Relaxed structures from a DFT study of interstitial H near the interface of SiO2 on Si(111)

They can include metastable forms and reference structures, such as a clean host or a free molecule. Learned potentials proposed many of the starting structures, and made any amorphous part.

A periodic cell (H7O85Si182, charge +1), relaxed in r2SCAN:
274
Lattice="11.5491 0 0 0 13.3358 0 -0.2515 0.7446 30.4363" pbc="T T T"
Si 9.532 3.625 0.54
Si 7.601 0.196 0.618
Si 9.58 10.257 0.642
Si 11.431 0.281 0.668
Si 1.951 3.449 0.711
Si 0.024 6.887 0.705
Si 3.746 6.931 0.719
Si 1.85 10.27 0.69
Si 5.601 10.33 0.671
Si 3.776 0.386 0.751
Si 5.659 3.604 0.777
Si 7.609 6.848 0.826
Si 7.627 2.463 1.347
Si 7.585 9.163 1.323
Si 11.452 2.508 1.41
Si 11.487 9.126 1.443
Si 1.844 12.517 1.4
Si 9.532 12.468 1.445
Si 1.891 5.713 1.466
Si 9.602 5.805 1.467
Si 3.747 9.15 1.5
Si 5.666 12.52 1.482
Si 5.651 5.814 1.56
Si 3.815 2.497 1.721
Si 7.619 2.481 3.735
Si 7.613 9.153 3.727
Si 11.467 2.5 3.786
Si 1.871 5.77 3.83
Si 9.579 5.801 3.822
Si 3.771 9.147 3.844
Si 11.474 9.116 3.791
Si 1.851 12.491 3.776
Si 5.687 12.496 3.836
Si 9.536 12.473 3.796
Si 5.68 5.819 3.892
Si 3.798 2.49 4.012
Si 9.531 1.377 4.535
Si 11.473 11.349 4.535
Si 1.826 1.363 4.612
Si 7.635 4.696 4.581
Si 11.485 4.697 4.629
Si 1.848 8.011 4.593
Si 9.529 8.04 4.577
Si 5.708 8.056 4.614
Si 3.759 11.378 4.612
Si 7.614 11.357 4.58
Si 5.74 1.361 4.658
Si 3.775 4.717 4.713
Si 9.495 1.405 6.891
Si 7.639 4.708 6.946
Si 11.476 11.299 6.889
Si 7.626 11.357 6.945
Si 1.898 1.394 6.979
Si 5.737 1.366 7.007
Si 3.787 4.714 7.042
Si 11.486 4.711 6.978
Si 1.857 8.022 6.951
Si 5.715 8.05 6.972
Si 9.546 8.04 6.955
Si 3.777 11.372 6.973
Si 11.462 0.246 7.395
Si 9.558 3.604 7.746
Si 1.852 10.245 7.743
Si 3.799 0.248 7.787
Si 7.646 0.226 7.77
Si 1.845 3.608 7.791
Si 5.729 3.596 7.767
Si 3.785 6.944 7.774
Si 7.627 6.929 7.766
Si 11.477 6.937 7.755
Si 5.704 10.266 7.768
Si 9.543 10.262 7.763
H 11.196 13.444 8.963
Si 7.641 0.251 10.129
Si 1.872 3.597 10.14
Si 5.739 3.601 10.112
Si 9.542 3.599 10.099
Si -0.056 6.93 10.117
Si 3.789 6.933 10.122
Si 7.629 6.933 10.136
Si 1.828 10.226 10.102
Si 5.71 10.268 10.127
Si 9.567 10.259 10.138
Si 3.799 0.275 10.157
Si 11.459 13.581 10.529
Si -0.085 2.546 10.938
Si 3.813 2.518 10.909
Si 7.646 2.467 10.906
Si 1.869 5.821 10.925
Si 5.698 5.811 10.924
Si 9.568 5.827 10.891
Si 3.773 9.156 10.888
Si 7.635 9.163 10.928
Si 1.9 12.424 10.93
Si 5.719 12.477 10.947
Si -0.085 9.132 10.961
Si 9.472 12.439 11.055
Si 9.586 5.829 13.24
Si 3.767 9.152 13.232
Si -0.076 2.493 13.285
Si 3.825 2.542 13.256
Si 7.667 2.462 13.255
Si 1.885 5.814 13.29
Si 5.693 5.795 13.285
Si -0.094 9.126 13.34
Si 7.642 9.165 13.296
Si 1.843 12.437 13.28
Si 5.714 12.484 13.32
Si 9.487 12.471 13.419
Si 1.897 1.371 13.871
Si 5.721 1.4 14.042
Si 7.669 4.696 13.952
Si 5.697 8.042 13.969
Si -0.05 4.716 14.056
Si 1.872 8.033 14.073
Si 9.513 8.008 14.145
Si 3.782 11.349 14.058
Si -0.116 11.36 14.103
Si 9.569 1.388 14.155
Si 3.775 4.728 14.206
Si 7.573 11.338 14.245
Si 1.932 1.346 16.154
Si 7.7 4.659 16.265
Si 5.694 8.044 16.288
Si 5.717 1.412 16.384
Si -0.015 4.72 16.402
Si 1.885 8.036 16.428
Si 3.746 11.344 16.404
Si 9.604 1.41 16.546
Si 9.48 7.941 16.539
Si 11.379 11.358 16.46
Si 3.777 4.732 16.655
Si 7.547 11.328 16.665
Si 1.773 10.273 17.125
Si 0.068 13.621 17.092
Si 3.802 13.585 17.058
Si 1.816 3.454 17.177
Si 5.808 3.64 17.174
Si 7.451 6.79 17.174
Si -0.037 6.934 17.196
Si 7.604 13.647 17.205
Si 9.62 3.683 17.265
Si 3.853 7.049 17.332
Si 5.555 10.152 17.315
Si 9.496 10.151 17.335
H 3.757 13.623 18.537
O 1.52 2.999 18.75
O 6.919 6.468 18.725
O 0.544 13.791 18.669
O 7.408 0.551 18.825
O 6.163 3.869 18.777
O 1.665 10.309 18.756
O 9.736 3.918 18.9
O 4.128 7.438 18.934
O 5.23 9.846 18.921
O 9.574 9.907 18.976
Si 0.161 6.836 19.53
Si 1.192 1.638 19.574
Si 6.568 5.171 19.668
H 1.199 5.848 19.902
Si 4.528 8.719 19.889
O 7.994 11.663 20.03
O 10.239 6.296 20.053
O 0.59 8.299 20.138
Si 9.526 4.837 20.235
Si 1.611 9.569 20.185
Si 8.028 13.268 20.17
O 2.536 1.095 20.282
Si 8.908 10.375 20.378
O 9.534 13.798 20.36
O 7.932 4.906 20.49
O 3.133 9.181 20.563
O 0.117 1.924 20.735
O 5.304 5.377 20.665
O 7.983 9.246 21.062
O 5.532 8.479 21.155
O 1.111 10.664 21.25
O 10.043 10.751 21.44
O 7.194 13.72 21.44
Si 10.629 0.911 21.456
O 4.776 1.385 21.538
O 10.166 4.186 21.546
Si 3.179 1.464 21.71
Si -0.127 11.312 22.04
O -0.15 12.924 21.961
O 2.73 2.962 22.147
Si 6.706 9.173 22.059
Si 5.181 5.524 22.275
Si 6.03 0.869 22.404
O 1.361 6.795 22.59
O 6.294 10.651 22.581
O 10 1.801 22.661
O 6.627 6.121 22.665
O 3.922 6.449 22.737
Si 10.443 3.357 22.892
O 2.66 13.773 22.859
H 0.572 7.188 22.971
O 5.117 4.115 23.067
O 6.625 2.023 23.347
O 0.436 3.41 23.273
O 5.552 13.001 23.343
Si 2.004 3.386 23.542
O 7.088 8.43 23.467
Si 2.544 6.341 23.605
O -0.02 10.855 23.572
Si 6.027 11.57 23.882
Si 7.009 6.908 24.009
Si 6.001 3.277 24.125
O 9.707 4.043 24.139
O 2.46 4.81 24.088
Si 2.278 0.704 24.42
O 8.409 6.348 24.63
O 2.37 2.293 24.676
O 0.751 13.61 24.675
O 7.223 4.072 24.788
O 4.817 11.031 24.8
O 7.334 11.739 24.839
O 2.292 10.868 24.938
H 9.861 13.066 24.852
O 5.774 6.617 25.042
O 2.378 7.168 24.998
Si 0.708 10.586 24.976
Si 8.636 4.784 25.061
O 5.039 2.827 25.342
O 0.562 9.024 25.305
O 3.305 13.234 25.371
Si 3.54 11.645 25.58
Si 11.102 13.064 25.621
Si 1.469 7.941 26.085
O 0.02 11.563 26.067
Si 7.542 11.973 26.43
O 9.069 4.67 26.616
Si 5.717 6.259 26.626
O 7.53 13.544 26.81
Si 5.086 3.237 26.904
O 0.349 7.116 26.945
O 8.943 11.288 26.875
O 10.914 13.989 26.923
O 5.79 4.695 27.017
O 7.026 7.023 27.147
O 2.469 8.599 27.181
O 3.755 11.417 27.172
O 4.349 6.786 27.273
O 6.368 11.26 27.254
O 3.622 3.303 27.56
O 5.908 2.115 27.715
O 8.475 2.42 27.813
O 10.925 3.169 27.797
O 10.634 9.363 27.791
Si 7.301 1.344 27.936
O 1.547 1.761 27.903
Si 9.408 3.722 27.881
Si -0.054 1.667 28.019
Si 3.757 8.081 28.011
O 4.905 9.213 28.029
Si 5.022 10.822 27.988
O 9.464 7.043 28.072
Si 10.907 7.771 28.054
Si 9.312 10.265 28.069
O 8.069 9.232 28.245
Si 7.966 7.62 28.276
Si 2.679 2.623 28.664
O 9.213 4.453 29.321
O 9.47 11.111 29.436
O 7.311 14.04 29.421
O 11.065 1.081 29.465
O 0.014 7.58 29.514
O 3.362 7.687 29.518
O 5.068 11.352 29.506
O 3.51 1.569 29.59
O 1.982 3.804 29.557
H 1.623 10.97 29.634
H 5.228 4.379 29.735
O 7.277 7.206 29.664

A periodic cell (H7O85Si182, charge +1), relaxed in r2SCAN:
274
Lattice="11.5491 0 0 0 13.3358 0 -0.2515 0.7446 30.4363" pbc="T T T"
Si 9.541 3.626 0.54
Si 7.614 0.198 0.624
Si 9.593 10.258 0.641
Si 11.444 0.281 0.663
Si 1.96 3.455 0.706
Si 0.032 6.896 0.714
Si 3.752 6.929 0.719
Si 1.855 10.272 0.694
Si 5.607 10.331 0.665
Si 3.78 0.387 0.75
Si 5.672 3.599 0.791
Si 7.616 6.841 0.816
Si 7.593 9.156 1.298
Si 7.644 2.462 1.364
Si 11.465 2.509 1.402
Si 1.851 12.517 1.407
Si 9.547 12.47 1.445
Si 1.897 5.715 1.469
Si 9.61 5.806 1.466
Si 11.494 9.134 1.463
Si 3.754 9.151 1.496
Si 5.672 12.522 1.476
Si 5.658 5.814 1.559
Si 3.818 2.498 1.722
Si 7.62 9.131 3.697
Si 7.648 2.478 3.756
Si 11.493 2.502 3.776
Si 1.876 5.773 3.833
Si 9.591 5.802 3.821
Si 3.776 9.148 3.841
Si 11.481 9.137 3.815
Si 1.851 12.495 3.784
Si 5.687 12.493 3.828
Si 9.558 12.473 3.796
Si 5.685 5.818 3.891
Si 3.785 2.491 4.013
Si 9.573 1.375 4.545
Si 7.622 11.337 4.522
Si 1.827 1.357 4.642
Si 5.74 1.367 4.632
Si 7.643 4.7 4.58
Si 11.492 4.694 4.632
Si 1.852 8.014 4.596
Si 9.538 8.04 4.575
Si 5.713 8.056 4.609
Si 3.759 11.378 4.611
Si 11.482 11.368 4.585
Si 3.78 4.718 4.713
Si 9.616 1.405 6.904
Si 7.644 4.715 6.941
Si 7.631 11.291 6.877
Si 11.481 11.367 6.946
Si 1.831 1.363 7.006
Si 5.67 1.397 6.986
Si -0.057 4.705 6.982
Si 3.779 4.716 7.041
Si 1.857 8.025 6.952
Si 9.548 8.041 6.953
Si 5.716 8.051 6.97
Si 3.765 11.371 6.973
Si 7.644 0.241 7.385
Si 9.552 3.607 7.746
Si 1.839 10.243 7.747
Si 3.765 0.247 7.789
Si 11.46 0.23 7.786
Si 1.85 3.588 7.791
Si 5.732 3.616 7.766
Si 3.784 6.946 7.773
Si 7.628 6.933 7.767
Si 11.479 6.934 7.753
Si 5.695 10.272 7.762
Si 9.564 10.264 7.759
H 7.822 13.323 8.946
Si 1.857 3.597 10.138
Si 5.719 3.603 10.111
Si 9.578 3.602 10.098
Si -0.054 6.934 10.116
Si 3.787 6.933 10.122
Si 7.631 6.928 10.135
Si 1.836 10.241 10.104
Si 5.718 10.255 10.126
Si 9.553 10.257 10.135
Si 3.77 0.273 10.159
Si 11.458 0.253 10.152
Si 7.634 13.579 10.507
Si -0.076 2.483 10.908
Si 3.798 2.516 10.909
Si 7.653 2.532 10.925
Si 1.868 5.819 10.923
Si 5.697 5.813 10.924
Si 9.571 5.828 10.891
Si 3.77 9.155 10.889
Si 7.639 9.154 10.935
Si 1.838 12.451 10.899
Si -0.081 9.139 10.952
Si 5.65 12.445 10.995
Si 9.592 12.438 11.052
Si 9.593 5.826 13.24
Si 3.77 9.149 13.233
Si 1.838 12.44 13.249
Si -0.072 2.483 13.251
Si 3.821 2.54 13.256
Si 7.671 2.464 13.28
Si 1.886 5.811 13.287
Si 5.694 5.793 13.286
Si -0.09 9.125 13.335
Si 7.647 9.16 13.3
Si 5.702 12.472 13.361
Si 9.53 12.469 13.417
Si 1.893 1.365 13.866
Si 5.717 1.4 14.047
Si -0.046 4.701 14.042
Si 7.673 4.704 13.96
Si 5.7 8.04 13.971
Si 1.874 8.029 14.071
Si 9.521 8.004 14.146
Si 3.76 11.344 14.064
Si -0.092 11.351 14.117
Si 9.586 1.385 14.151
Si 3.775 4.725 14.205
Si 7.596 11.339 14.233
Si 1.935 1.341 16.15
Si 7.705 4.657 16.271
Si 5.698 8.039 16.289
Si 5.721 1.408 16.389
Si -0.012 4.713 16.391
Si 1.889 8.033 16.428
Si 3.743 11.339 16.409
Si 9.613 1.405 16.543
Si 9.487 7.936 16.541
Si 11.389 11.353 16.469
Si 3.78 4.729 16.653
Si 7.557 11.324 16.658
Si 1.777 10.266 17.138
Si 0.076 13.617 17.094
Si 3.804 13.581 17.057
Si 1.819 3.45 17.172
Si 5.81 3.638 17.175
Si 7.457 6.788 17.178
Si -0.031 6.925 17.194
Si 7.613 13.643 17.202
Si 9.627 3.678 17.264
Si 3.857 7.045 17.332
Si 5.56 10.148 17.31
Si 9.504 10.147 17.335
H 3.758 13.621 18.537
O 1.522 2.999 18.747
O 6.926 6.467 18.729
O 0.552 13.789 18.671
O 7.423 0.547 18.823
O 6.165 3.868 18.778
O 1.668 10.302 18.768
O 9.744 3.91 18.899
O 4.136 7.434 18.933
O 5.238 9.843 18.918
O 9.58 9.905 18.976
Si 0.169 6.824 19.529
Si 1.201 1.638 19.573
Si 6.574 5.169 19.669
H 1.206 5.835 19.902
Si 4.538 8.714 19.888
O 8.002 11.661 20.035
O 10.247 6.287 20.053
O 0.599 8.286 20.14
Si 9.532 4.827 20.235
Si 1.62 9.556 20.194
Si 8.04 13.266 20.17
O 2.549 1.1 20.278
Si 8.916 10.372 20.379
O 9.546 13.793 20.363
O 7.938 4.898 20.488
O 3.144 9.173 20.566
O 0.129 1.92 20.739
O 5.31 5.375 20.667
O 7.993 9.242 21.061
O 5.543 8.475 21.153
O 1.121 10.645 21.265
O 10.052 10.747 21.439
O 7.205 13.725 21.437
Si 10.643 0.904 21.458
O 4.787 1.387 21.536
O 10.169 4.176 21.546
Si 3.19 1.467 21.707
Si -0.119 11.304 22.045
O -0.135 12.916 21.958
O 2.742 2.964 22.146
Si 6.716 9.169 22.058
Si 5.191 5.522 22.277
Si 6.04 0.869 22.403
O 1.374 6.793 22.591
O 6.305 10.647 22.58
O 10.016 1.792 22.666
O 6.638 6.118 22.663
O 3.934 6.448 22.741
Si 10.454 3.351 22.893
O 2.67 13.774 22.854
H 0.583 7.181 22.97
O 5.128 4.114 23.069
O 0.448 3.413 23.27
O 5.561 12.997 23.336
O 6.633 2.019 23.352
Si 2.015 3.386 23.541
O 7.1 8.427 23.466
Si 2.555 6.34 23.608
O -0.021 10.853 23.579
Si 6.037 11.568 23.88
Si 7.022 6.905 24.006
Si 6.012 3.276 24.127
O 9.719 4.036 24.142
O 2.471 4.809 24.09
Si 2.288 0.702 24.415
O 8.424 6.345 24.625
O 2.38 2.291 24.673
O 0.762 13.607 24.67
O 7.235 4.071 24.788
O 4.825 11.027 24.795
O 7.341 11.739 24.839
O 2.298 10.866 24.932
H 9.871 13.063 24.853
O 5.788 6.612 25.04
O 2.387 7.167 25
Si 0.715 10.585 24.979
Si 8.649 4.781 25.06
O 5.052 2.831 25.347
O 0.571 9.023 25.311
O 3.315 13.231 25.366
Si 3.548 11.642 25.574
Si 11.114 13.065 25.619
Si 1.48 7.941 26.088
O 0.033 11.565 26.072
Si 7.549 11.97 26.431
O 9.08 4.672 26.616
Si 5.734 6.261 26.625
O 7.534 13.539 26.816
O 10.927 0.661 26.917
Si 5.102 3.242 26.909
O 8.949 11.284 26.876
O 5.81 4.699 27.021
O 0.364 7.117 26.954
O 7.042 7.034 27.137
O 2.483 8.6 27.181
O 3.761 11.412 27.166
O 4.366 6.788 27.271
O 6.375 11.252 27.251
O 3.638 3.312 27.563
O 5.921 2.118 27.72
O 8.489 2.416 27.802
O 10.935 3.174 27.801
O 10.644 9.364 27.785
Si 7.313 1.344 27.938
O 1.56 1.772 27.895
Si 9.416 3.722 27.881
Si -0.041 1.672 28.015
Si 3.769 8.079 28.014
O 4.913 9.213 28.042
Si 5.027 10.822 27.987
O 9.479 7.042 28.075
Si 10.919 7.774 28.058
Si 9.324 10.266 28.071
Si 7.98 7.618 28.276
O 8.083 9.231 28.261
Si 2.69 2.631 28.662
O 9.212 4.448 29.322
O 9.491 11.114 29.437
O 7.328 14.048 29.427
O 11.084 1.079 29.46
O 0.022 7.599 29.522
O 3.369 7.677 29.518
O 5.071 11.364 29.502
O 3.512 1.573 29.59
O 1.994 3.814 29.552
H 1.62 10.971 29.638
H 5.253 4.365 29.747
O 7.284 7.188 29.656

A periodic cell (H7O85Si182, net moment 1 μB), relaxed in r2SCAN:
274
Lattice="11.5491 0 0 0 13.3358 0 -0.2515 0.7446 30.4363" pbc="T T T"
Si 9.542 3.64 0.542
Si 7.617 0.211 0.636
Si 11.44 0.293 0.674
Si 1.972 3.474 0.702
Si 0.036 6.91 0.724
Si 3.759 6.945 0.728
Si 1.855 10.284 0.703
Si 5.608 10.345 0.679
Si 9.588 10.271 0.659
Si 3.783 0.4 0.76
Si 5.678 3.61 0.798
Si 7.617 6.864 0.835
Si 7.591 9.177 1.337
Si 7.65 2.474 1.379
Si 11.477 2.532 1.384
Si 1.851 12.53 1.414
Si 1.904 5.732 1.475
Si 9.612 5.82 1.47
Si 11.493 9.147 1.474
Si 3.755 9.165 1.509
Si 5.675 12.535 1.49
Si 9.545 12.482 1.469
Si 5.662 5.825 1.569
Si 3.823 2.511 1.731
Si 7.617 9.164 3.742
Si 7.652 2.487 3.773
Si 11.514 2.522 3.756
Si 1.884 5.787 3.838
Si 9.593 5.815 3.826
Si 11.48 9.149 3.827
Si 1.852 12.506 3.792
Si 5.688 12.504 3.846
Si 9.553 12.485 3.827
Si 5.688 5.828 3.901
Si 3.777 9.161 3.854
Si 3.806 2.494 4.023
Si 9.603 1.402 4.52
Si 1.836 1.369 4.637
Si 7.648 4.71 4.588
Si 11.5 4.71 4.631
Si 1.855 8.027 4.603
Si 5.71 8.063 4.623
Si 9.537 8.052 4.586
Si 3.759 11.389 4.625
Si 7.616 11.371 4.589
Si 11.483 11.379 4.597
Si 5.757 1.369 4.662
Si 3.784 4.723 4.721
Si 9.893 1.591 6.824
Si 7.644 4.713 6.948
Si 1.838 1.361 6.998
Si 5.66 1.379 7.005
Si 3.782 4.701 7.049
Si -0.025 4.754 6.982
Si 5.69 8.02 6.982
Si 9.544 8.042 6.96
Si 1.866 8.051 6.958
Si 7.588 11.27 6.95
Si 3.764 11.385 6.988
Si 11.461 11.368 6.955
H 8.57 0.835 7.355
Si 1.836 10.263 7.748
Si -0.043 0.229 7.791
Si 3.757 0.267 7.791
Si 1.85 3.584 7.785
Si 5.736 3.6 7.77
Si 9.596 3.687 7.757
Si 3.768 6.923 7.777
Si 7.624 6.928 7.767
Si -0.054 6.97 7.753
Si 5.662 10.226 7.776
Si 9.548 10.255 7.769
Si 7.29 13.35 7.915
Si 1.851 3.591 10.133
Si 5.727 3.592 10.113
Si 9.557 3.595 10.104
Si -0.059 6.933 10.116
Si 3.777 6.925 10.124
Si 7.623 6.926 10.135
Si 1.827 10.241 10.105
Si 5.694 10.259 10.136
Si 9.549 10.254 10.136
Si 11.438 13.58 10.149
Si 3.765 0.262 10.16
Si 7.588 13.548 10.204
Si -0.087 2.479 10.893
Si 3.795 2.508 10.897
Si 7.643 2.462 10.885
Si 1.86 5.811 10.917
Si 5.691 5.803 10.915
Si 9.564 5.824 10.885
Si -0.09 9.135 10.95
Si 3.758 9.147 10.889
Si 7.624 9.154 10.924
Si 1.826 12.454 10.892
Si 5.667 12.46 10.982
Si 9.522 12.461 10.968
Si -0.083 2.476 13.237
Si 3.814 2.534 13.244
Si 7.662 2.451 13.237
Si 9.581 5.823 13.233
Si 3.756 9.143 13.231
Si 1.822 12.435 13.24
Si 1.874 5.807 13.281
Si 5.686 5.789 13.277
Si -0.101 9.124 13.33
Si 7.635 9.159 13.288
Si 5.683 12.465 13.341
Si 9.496 12.475 13.346
Si 1.884 1.361 13.853
Si 7.662 4.686 13.939
Si 5.713 1.393 14.029
Si -0.058 4.694 14.031
Si 5.691 8.036 13.961
Si 9.57 1.377 14.123
Si 1.861 8.024 14.067
Si 9.508 8.003 14.135
Si 3.745 11.34 14.057
Si 11.422 11.362 14.081
Si 3.767 4.72 14.192
Si 7.582 11.342 14.209
Si 1.927 1.34 16.138
Si 7.694 4.652 16.254
Si 5.69 8.037 16.279
Si 5.714 1.406 16.371
Si -0.022 4.707 16.38
Si 1.88 8.031 16.423
Si 3.728 11.335 16.401
Si 11.371 11.356 16.439
Si 9.604 1.401 16.518
Si 9.476 7.938 16.531
Si 3.772 4.727 16.641
Si 7.549 11.324 16.636
Si 3.797 13.58 17.044
Si 1.758 10.268 17.122
Si 0.066 13.616 17.08
Si 1.811 3.447 17.161
Si 5.801 3.634 17.165
Si 9.615 3.672 17.247
Si 7.449 6.784 17.166
Si -0.043 6.922 17.182
Si 7.606 13.642 17.185
Si 3.85 7.043 17.324
Si 5.553 10.149 17.295
Si 9.493 10.15 17.323
H 3.754 13.624 18.524
O 1.518 2.996 18.741
O 6.921 6.462 18.722
O 0.54 13.787 18.663
O 7.422 0.545 18.81
O 6.148 3.865 18.773
O 1.626 10.307 18.754
O 9.73 3.902 18.889
O 4.135 7.432 18.929
O 5.238 9.844 18.909
O 9.573 9.916 18.97
Si 0.155 6.821 19.513
Si 1.194 1.634 19.56
Si 6.564 5.165 19.658
H 1.19 5.832 19.895
Si 4.531 8.72 19.873
O 10.234 6.282 20.045
O 7.992 11.664 20.043
O 0.589 8.279 20.136
Si 9.52 4.822 20.22
Si 1.602 9.555 20.176
Si 8.034 13.27 20.158
O 2.54 1.097 20.275
Si 8.909 10.374 20.372
O 9.542 13.793 20.359
O 7.927 4.891 20.483
O 3.132 9.182 20.54
O 0.127 1.917 20.734
O 5.306 5.375 20.668
O 7.983 9.245 21.056
O 5.526 8.489 21.153
O 1.11 10.638 21.26
O 10.042 10.742 21.443
O 7.199 13.738 21.423
Si 10.64 0.902 21.45
O 4.78 1.395 21.536
O 10.159 4.17 21.534
Si 3.182 1.47 21.701
Si -0.126 11.3 22.04
O -0.141 12.913 21.954
O 2.735 2.969 22.139
Si 6.707 9.176 22.052
Si 5.188 5.526 22.275
Si 6.039 0.88 22.394
O 1.375 6.812 22.591
O 6.305 10.655 22.583
O 10.015 1.79 22.662
O 6.634 6.121 22.665
O 3.933 6.455 22.745
Si 10.447 3.352 22.882
O 2.666 13.78 22.853
H 0.59 7.218 22.965
O 5.121 4.121 23.075
O 6.637 2.033 23.338
O 0.44 3.419 23.263
O 5.568 13.01 23.335
Si 2.007 3.392 23.532
O 7.091 8.433 23.461
Si 2.552 6.349 23.608
O -0.02 10.857 23.577
Si 6.04 11.58 23.881
Si 7.019 6.911 24.005
Si 6.012 3.281 24.125
O 9.71 4.039 24.13
O 2.461 4.816 24.082
Si 2.285 0.711 24.414
O 8.422 6.352 24.62
O 2.375 2.301 24.667
O 0.759 13.616 24.671
O 7.232 4.078 24.789
O 4.826 11.044 24.796
O 7.344 11.751 24.842
O 2.3 10.879 24.935
H 9.87 13.073 24.856
O 5.79 6.625 25.046
O 2.382 7.168 25.005
Si 0.717 10.595 24.978
Si 8.649 4.787 25.057
O 5.057 2.82 25.343
O 0.576 9.033 25.311
O 3.313 13.244 25.367
Si 3.55 11.655 25.579
Si 11.113 13.075 25.623
Si 1.48 7.948 26.094
O 0.033 11.574 26.07
Si 7.551 11.985 26.434
O 9.09 4.681 26.609
Si 5.733 6.262 26.631
O 7.535 13.554 26.818
O 10.928 0.671 26.919
Si 5.096 3.236 26.905
O 8.952 11.304 26.883
O 5.797 4.696 27.012
O 0.358 7.132 26.959
O 7.048 7.015 27.151
O 2.486 8.606 27.182
O 3.764 11.427 27.17
O 4.367 6.794 27.276
O 6.374 11.27 27.251
O 3.628 3.299 27.546
O 5.915 2.119 27.724
O 8.479 2.434 27.79
O 10.929 3.179 27.813
O 10.641 9.379 27.791
Si 7.313 1.355 27.945
O 1.552 1.775 27.916
Si 9.412 3.735 27.883
Si -0.049 1.676 28.031
Si 3.774 8.089 28.017
O 4.919 9.223 28.022
Si 5.031 10.832 27.992
O 9.479 7.056 28.09
Si 10.918 7.791 28.07
Si 9.317 10.278 28.077
O 8.074 9.241 28.231
Si 7.977 7.629 28.284
Si 2.692 2.636 28.669
O 9.198 4.463 29.319
O 7.338 0.729 29.433
O 9.469 11.115 29.448
O 11.064 1.074 29.466
O 2.017 3.837 29.546
O 0.028 7.617 29.528
O 3.381 7.699 29.522
O 5.078 11.361 29.508
O 3.518 1.581 29.595
H 1.62 10.978 29.647
O 7.278 7.229 29.668
H 5.266 4.373 29.752
